Relaxed structures: Pmc21 AlInN2(100) [wurtzite (11-20)] on Fm-3m AgCl(110)

2 cells of AlInN2(100) on 3 of AgCl(110), with [001] along [001]; the film is strained by +2.5% and +1.3% in the plane and −1.0% along its normal. The learned potential PET-MAD placed the film on the substrate, for up to three pairs of terminations. DFT then relaxed up to 6 Å on each side of the interface, with the rest of the substrate held and the rest of the film rigid, and the same atoms of each slab alone.

The interface (36 Ag, 24 Al, 36 Cl, 24 In and 48 N atoms), relaxed in r2SCAN+rVV10:
168
Lattice="0 5.5021 0 -11.6717 0 0 0 0 56" pbc="T T F"
Cl -9.718 0.021 7.463
Cl -5.828 0.021 7.463
Cl -1.937 0.021 7.463
Ag -9.731 2.767 7.786
Ag -5.84 2.767 7.786
Ag -1.95 2.767 7.786
Ag -11.662 0.017 9.354
Ag -7.771 0.017 9.354
Ag -3.88 0.017 9.354
Cl -7.784 2.77 9.585
Cl -3.894 2.77 9.585
Cl -0.003 2.77 9.585
Cl -9.718 0.006 11.438
Cl -5.828 0.006 11.438
Cl -1.937 0.006 11.438
Ag -9.731 2.75 11.528
Ag -5.841 2.75 11.528
Ag -1.95 2.75 11.528
Ag -7.781 0 13.428
Ag -3.891 0 13.428
Ag 0 0 13.428
Cl -7.781 2.751 13.428
Cl -3.891 2.751 13.428
Cl 0 2.751 13.428
Cl -9.726 0 15.373
Cl -5.836 0 15.373
Cl -1.945 0 15.373
Ag -9.726 2.751 15.373
Ag -5.836 2.751 15.373
Ag -1.945 2.751 15.373
Ag -7.781 0 17.318
Ag -3.891 0 17.318
Ag 0 0 17.318
Cl -7.781 2.751 17.318
Cl -3.891 2.751 17.318
Cl 0 2.751 17.318
Cl -9.726 0 19.263
Cl -5.836 0 19.263
Cl -1.945 0 19.263
Ag -9.726 2.751 19.263
Ag -5.836 2.751 19.263
Ag -1.945 2.751 19.263
Ag -7.781 0 21.209
Ag -3.891 0 21.209
Ag 0 0 21.209
Cl -7.781 2.751 21.209
Cl -3.891 2.751 21.209
Cl 0 2.751 21.209
Cl -9.726 0 23.154
Cl -5.836 0 23.154
Cl -1.945 0 23.154
Ag -9.726 2.751 23.154
Ag -5.836 2.751 23.154
Ag -1.945 2.751 23.154
Ag -3.77 0.413 25.076
Cl -7.78 2.525 25.114
Cl -3.885 3.096 25.094
Ag -8.028 5.225 25.191
Ag -1.517 4.255 25.918
Ag -10.127 1.559 26.04
Cl -1.091 1.488 26.092
Cl -10.536 4.287 26.143
Cl -5.877 0.039 26.625
Ag -5.748 2.86 27.079
Ag -7.236 1.157 28.649
Ag -1.165 1.55 28.634
Ag -10.565 4.071 28.625
Cl -1.9 4.209 28.749
Cl -9.847 1.226 28.858
Cl -3.963 1.614 28.857
Ag -4.51 4.599 28.896
Cl -7.765 3.874 28.982
N -6.597 0.977 30.789
N -0.786 1.013 30.755
N -11.003 3.743 30.759
N -5.154 3.76 30.82
Al -10.882 1.923 30.916
Al -5.043 1.939 30.916
Al -6.735 4.656 30.945
Al -0.891 4.694 30.891
In -7.792 1.895 32.295
In -1.956 1.912 32.288
In -9.819 4.646 32.286
In -3.973 4.666 32.327
N -9.879 1.344 32.391
N -4.039 1.357 32.398
N -7.74 4.091 32.42
N -1.887 4.111 32.378
N -6.671 1.081 33.976
N -0.837 1.086 33.968
Al -10.796 1.911 34.002
Al -4.961 1.913 34.005
N -10.94 3.826 33.965
N -5.107 3.825 33.981
Al -6.813 4.672 34.008
Al -0.973 4.675 33.994
N -9.899 1.354 35.608
N -4.063 1.354 35.608
In -7.792 1.928 35.608
In -1.956 1.928 35.608
N -7.705 4.138 35.607
N -1.869 4.138 35.607
In -9.819 4.646 35.607
In -3.983 4.646 35.607
N -6.677 1.09 37.235
N -0.841 1.09 37.235
Al -10.793 1.902 37.235
Al -4.957 1.902 37.235
N -10.952 3.815 37.234
N -5.116 3.815 37.234
Al -6.818 4.68 37.234
Al -0.982 4.68 37.234
N -9.899 1.354 38.862
N -4.063 1.354 38.862
In -7.792 1.928 38.862
In -1.956 1.928 38.862
N -7.705 4.138 38.861
N -1.869 4.138 38.861
In -9.819 4.646 38.861
In -3.983 4.646 38.861
N -6.677 1.09 40.489
N -0.841 1.09 40.489
Al -10.793 1.902 40.489
Al -4.957 1.902 40.489
N -10.952 3.815 40.488
N -5.116 3.815 40.488
Al -6.818 4.68 40.488
Al -0.982 4.68 40.488
N -9.899 1.354 42.116
N -4.063 1.354 42.116
In -7.792 1.928 42.117
In -1.956 1.928 42.117
N -7.705 4.138 42.115
N -1.869 4.138 42.115
In -9.819 4.646 42.115
In -3.983 4.646 42.115
N -6.677 1.09 43.743
N -0.841 1.09 43.743
Al -10.793 1.902 43.743
Al -4.957 1.902 43.743
N -10.952 3.815 43.742
N -5.116 3.815 43.742
Al -6.818 4.68 43.743
Al -0.982 4.68 43.743
N -9.911 1.365 45.359
N -4.075 1.365 45.359
In -7.795 1.911 45.364
In -1.959 1.911 45.364
N -7.705 4.124 45.355
N -1.869 4.124 45.355
In -9.823 4.652 45.355
In -3.988 4.652 45.355
N -6.663 1.055 47.034
N -0.827 1.055 47.034
Al -10.793 1.892 47.013
Al -4.957 1.892 47.013
N -10.954 3.806 47.031
N -5.119 3.806 47.031
Al -6.824 4.645 47.011
Al -0.988 4.645 47.011
N -9.872 1.3 48.532
N -4.036 1.3 48.532
In -7.91 1.995 48.491
In -2.074 1.995 48.491
N -7.748 4.048 48.525
N -1.912 4.048 48.525
In -9.708 4.748 48.485
In -3.872 4.748 48.485

The strained slab of Pmc21 AlInN2(100) [wurtzite (11-20)] alone (24 Al, 24 In and 48 N atoms), relaxed in r2SCAN+rVV10:
96
Lattice="0 5.5021 0 -11.6717 0 0 0 0 32" pbc="T T F"
N -6.644 1.02 7.095
N -0.808 1.02 7.095
N -10.955 3.771 7.093
N -5.12 3.771 7.093
Al -11.009 2.008 7.388
Al -5.173 2.008 7.388
Al -6.59 4.759 7.386
Al -0.754 4.759 7.386
In -7.816 1.91 8.632
In -1.98 1.91 8.632
In -9.783 4.66 8.631
In -3.947 4.66 8.631
N -9.893 1.363 8.752
N -4.057 1.363 8.752
N -7.705 4.115 8.752
N -1.87 4.116 8.752
N -6.677 1.108 10.334
N -0.841 1.107 10.334
N -10.925 3.851 10.329
N -5.09 3.851 10.329
Al -10.799 1.934 10.377
Al -4.963 1.934 10.377
Al -6.799 4.695 10.374
Al -0.963 4.695 10.374
N -9.895 1.378 11.971
N -4.059 1.378 11.971
In -7.787 1.952 11.972
In -1.951 1.952 11.972
N -7.7 4.162 11.97
N -1.865 4.162 11.97
In -9.814 4.67 11.97
In -3.978 4.67 11.97
N -6.673 1.114 13.599
N -0.837 1.114 13.599
Al -10.789 1.926 13.598
Al -4.953 1.926 13.598
N -10.947 3.839 13.597
N -5.112 3.839 13.597
Al -6.814 4.704 13.598
Al -0.978 4.704 13.598
N -9.895 1.378 15.225
N -4.059 1.378 15.225
In -7.787 1.952 15.226
In -1.951 1.952 15.226
N -7.7 4.162 15.224
N -1.865 4.162 15.224
In -9.814 4.67 15.224
In -3.978 4.67 15.224
N -6.673 1.114 16.853
N -0.837 1.114 16.853
Al -10.789 1.926 16.852
Al -4.953 1.926 16.852
N -10.947 3.839 16.852
N -5.112 3.839 16.852
Al -6.814 4.704 16.852
Al -0.978 4.704 16.852
N -9.895 1.378 18.479
N -4.059 1.378 18.479
In -7.787 1.952 18.48
In -1.951 1.952 18.48
N -7.7 4.162 18.479
N -1.865 4.162 18.479
In -9.814 4.67 18.478
In -3.978 4.67 18.478
N -6.673 1.114 20.107
N -0.837 1.114 20.107
Al -10.789 1.926 20.106
Al -4.953 1.926 20.106
N -10.947 3.839 20.106
N -5.112 3.839 20.106
Al -6.814 4.704 20.106
Al -0.978 4.704 20.106
N -9.907 1.389 21.722
N -4.071 1.389 21.722
In -7.791 1.935 21.727
In -1.955 1.935 21.727
N -7.701 4.148 21.718
N -1.865 4.148 21.718
In -9.819 4.676 21.718
In -3.983 4.676 21.718
N -6.659 1.079 23.397
N -0.823 1.079 23.397
Al -10.789 1.916 23.377
Al -4.953 1.916 23.377
N -10.95 3.83 23.395
N -5.114 3.83 23.395
Al -6.819 4.669 23.374
Al -0.983 4.669 23.374
In -9.703 4.771 24.848
In -3.867 4.771 24.848
N -9.867 1.324 24.895
N -4.032 1.324 24.895
In -7.905 2.018 24.854
In -2.07 2.018 24.854
N -7.744 4.071 24.888
N -1.908 4.071 24.888

The interface (36 Ag, 24 Al, 36 Cl, 24 In and 48 N atoms), relaxed in r2SCAN+rVV10:
168
Lattice="0 5.5021 0 -11.6717 0 0 0 0 56" pbc="T T F"
Cl -9.718 0.021 7.205
Cl -5.828 0.021 7.205
Cl -1.937 0.021 7.205
Ag -9.731 2.767 7.528
Ag -5.84 2.767 7.528
Ag -1.95 2.767 7.528
Ag -11.662 0.017 9.096
Ag -7.771 0.017 9.096
Ag -3.88 0.017 9.096
Cl -7.784 2.77 9.327
Cl -3.894 2.77 9.327
Cl -0.003 2.77 9.327
Cl -9.718 0.006 11.18
Cl -5.828 0.006 11.18
Cl -1.937 0.006 11.18
Ag -9.731 2.75 11.27
Ag -5.841 2.75 11.27
Ag -1.95 2.75 11.27
Ag -7.781 0 13.169
Ag -3.891 0 13.169
Ag 0 0 13.169
Cl -7.781 2.751 13.169
Cl -3.891 2.751 13.169
Cl 0 2.751 13.169
Cl -9.726 0 15.115
Cl -5.836 0 15.115
Cl -1.945 0 15.115
Ag -9.726 2.751 15.115
Ag -5.836 2.751 15.115
Ag -1.945 2.751 15.115
Ag -7.781 0 17.06
Ag -3.891 0 17.06
Ag 0 0 17.06
Cl -7.781 2.751 17.06
Cl -3.891 2.751 17.06
Cl 0 2.751 17.06
Cl -9.726 0 19.005
Cl -5.836 0 19.005
Cl -1.945 0 19.005
Ag -9.726 2.751 19.005
Ag -5.836 2.751 19.005
Ag -1.945 2.751 19.005
Ag -7.781 0 20.951
Ag -3.891 0 20.951
Ag 0 0 20.951
Cl -7.781 2.751 20.951
Cl -3.891 2.751 20.951
Cl 0 2.751 20.951
Cl -9.726 0 22.896
Cl -5.836 0 22.896
Cl -1.945 0 22.896
Ag -9.726 2.751 22.896
Ag -5.836 2.751 22.896
Ag -1.945 2.751 22.896
Ag -0.141 0.156 24.838
Cl -7.864 2.889 24.806
Cl -3.663 2.526 24.876
Ag -7.649 0.126 24.96
Cl -0.121 2.913 24.959
Ag -3.049 5.211 25.311
Ag -5.948 2.293 26.334
Cl -9.834 0.215 26.455
Cl -5.374 5.161 26.463
Ag -1.768 1.919 26.841
Ag -9.623 3.048 26.831
Cl -1.803 4.997 27.916
Cl -4.252 2.268 28.322
Cl -7.747 4.351 28.536
Cl -11.269 2.275 28.676
Ag -5.046 5.077 29.081
Ag -11.274 5.13 29.297
Ag -6.598 2.059 29.362
In -10.022 2.446 30.905
In -8.078 5.166 30.915
In -2.146 5.247 30.885
N -7.995 1.784 31.014
In -4.054 2.467 30.968
N -10.092 4.562 31.049
N -4.173 4.587 31.015
N -2.104 1.81 31.06
N -11.144 1.574 32.501
N -5.326 1.581 32.472
Al -7.029 2.411 32.523
Al -1.189 2.409 32.537
N -6.861 4.322 32.457
N -1.037 4.324 32.494
Al -5.15 5.175 32.51
Al -11.008 5.167 32.558
In -10.022 2.428 34.143
In -4.188 2.424 34.139
In -7.984 5.186 34.127
In -2.167 5.192 34.129
N -7.905 1.895 34.163
N -2.075 1.896 34.19
N -10.097 4.636 34.175
N -4.282 4.637 34.156
N -11.151 1.592 35.772
N -5.315 1.592 35.772
Al -7.018 2.457 35.772
Al -1.182 2.457 35.772
N -6.876 4.369 35.773
N -1.04 4.369 35.773
Al -10.992 5.181 35.773
Al -5.157 5.181 35.773
N -7.904 1.915 37.399
N -2.068 1.915 37.399
In -10.018 2.423 37.399
In -4.182 2.423 37.399
N -10.098 4.633 37.4
N -4.262 4.633 37.4
In -7.991 5.207 37.4
In -2.155 5.207 37.4
N -11.151 1.592 39.026
N -5.315 1.592 39.026
Al -7.018 2.457 39.026
Al -1.182 2.457 39.026
N -6.876 4.369 39.027
N -1.04 4.369 39.027
Al -10.992 5.181 39.027
Al -5.157 5.181 39.027
N -7.904 1.915 40.653
N -2.068 1.915 40.653
In -10.018 2.423 40.653
In -4.182 2.423 40.653
N -10.098 4.633 40.654
N -4.262 4.633 40.654
In -7.991 5.207 40.654
In -2.155 5.207 40.654
N -11.151 1.592 42.28
N -5.315 1.592 42.28
Al -7.018 2.457 42.281
Al -1.182 2.457 42.281
N -6.876 4.369 42.282
N -1.04 4.369 42.282
Al -10.992 5.181 42.281
Al -5.157 5.181 42.281
N -7.904 1.915 43.907
N -2.068 1.915 43.907
In -10.018 2.423 43.907
In -4.182 2.423 43.907
N -10.098 4.633 43.908
N -4.262 4.633 43.908
In -7.991 5.207 43.909
In -2.155 5.207 43.909
N -11.127 1.607 45.547
N -5.291 1.607 45.547
Al -7.004 2.447 45.5
Al -1.168 2.447 45.5
N -6.884 4.363 45.544
N -1.048 4.363 45.544
Al -11.001 5.188 45.498
Al -5.165 5.188 45.498
N -7.914 1.862 47.122
N -2.078 1.862 47.122
N -10.092 4.61 47.123
N -4.256 4.61 47.123
In -9.986 2.404 47.246
In -4.15 2.404 47.246
In -8.019 5.158 47.246
In -2.183 5.158 47.246
Al -6.793 2.499 48.478
Al -0.958 2.499 48.478
Al -11.212 5.251 48.479
Al -5.376 5.251 48.479
N -11.161 1.509 48.774
N -5.325 1.509 48.774
N -6.844 4.261 48.773
N -1.008 4.261 48.773

The strained slab of Pmc21 AlInN2(100) [wurtzite (11-20)] alone (24 Al, 24 In and 48 N atoms), relaxed in r2SCAN+rVV10:
96
Lattice="0 5.5021 0 -11.6717 0 0 0 0 32" pbc="T T F"
N -7.963 1.848 7.112
N -2.127 1.847 7.112
In -9.928 2.536 7.131
In -4.092 2.536 7.131
N -10.064 4.599 7.109
N -4.228 4.599 7.109
In -8.098 5.287 7.129
In -2.262 5.287 7.129
N -11.165 1.594 8.601
N -5.329 1.593 8.601
Al -7.033 2.436 8.623
Al -1.198 2.436 8.623
N -6.862 4.346 8.6
N -1.026 4.346 8.6
Al -10.992 5.185 8.622
Al -5.157 5.185 8.622
N -7.91 1.918 10.29
N -2.074 1.918 10.29
In -10.03 2.447 10.267
In -4.194 2.447 10.267
N -10.114 4.66 10.287
N -4.278 4.66 10.286
In -7.996 5.208 10.262
In -2.16 5.208 10.262
N -11.156 1.609 11.894
N -5.32 1.609 11.894
Al -7.022 2.474 11.894
Al -1.186 2.474 11.894
N -6.881 4.386 11.895
N -1.045 4.386 11.895
Al -10.997 5.199 11.895
Al -5.161 5.199 11.895
N -7.909 1.933 13.521
N -2.073 1.933 13.521
In -10.023 2.441 13.521
In -4.187 2.441 13.521
N -10.103 4.651 13.522
N -4.267 4.651 13.522
In -7.995 5.225 13.522
In -2.16 5.225 13.522
N -11.156 1.609 15.148
N -5.32 1.609 15.148
Al -7.022 2.474 15.148
Al -1.186 2.474 15.148
N -6.881 4.386 15.149
N -1.045 4.386 15.149
Al -10.997 5.199 15.149
Al -5.161 5.199 15.149
N -7.909 1.933 16.775
N -2.073 1.933 16.775
In -10.023 2.441 16.775
In -4.187 2.441 16.775
N -10.103 4.651 16.776
N -4.267 4.651 16.776
In -7.995 5.225 16.776
In -2.16 5.225 16.776
N -11.156 1.609 18.402
N -5.32 1.609 18.402
Al -7.022 2.474 18.402
Al -1.186 2.474 18.402
N -6.881 4.386 18.403
N -1.045 4.386 18.403
Al -10.997 5.199 18.403
Al -5.161 5.199 18.403
N -7.909 1.933 20.029
N -2.073 1.933 20.029
In -10.023 2.441 20.029
In -4.187 2.441 20.029
N -10.103 4.651 20.03
N -4.267 4.651 20.03
In -7.995 5.225 20.03
In -2.16 5.225 20.03
Al -7.009 2.464 21.622
Al -1.173 2.464 21.622
Al -11.005 5.206 21.62
Al -5.17 5.206 21.62
N -11.131 1.624 21.669
N -5.295 1.624 21.669
N -6.888 4.38 21.666
N -1.052 4.38 21.666
N -7.919 1.88 23.244
N -2.083 1.88 23.244
N -10.096 4.628 23.245
N -4.26 4.628 23.245
In -9.99 2.421 23.368
In -4.154 2.421 23.368
In -8.024 5.175 23.368
In -2.188 5.175 23.368
Al -6.798 2.517 24.6
Al -0.962 2.517 24.6
Al -11.217 5.268 24.601
Al -5.381 5.268 24.601
N -11.166 1.527 24.896
N -5.33 1.527 24.896
N -6.849 4.278 24.895
N -1.013 4.278 24.895
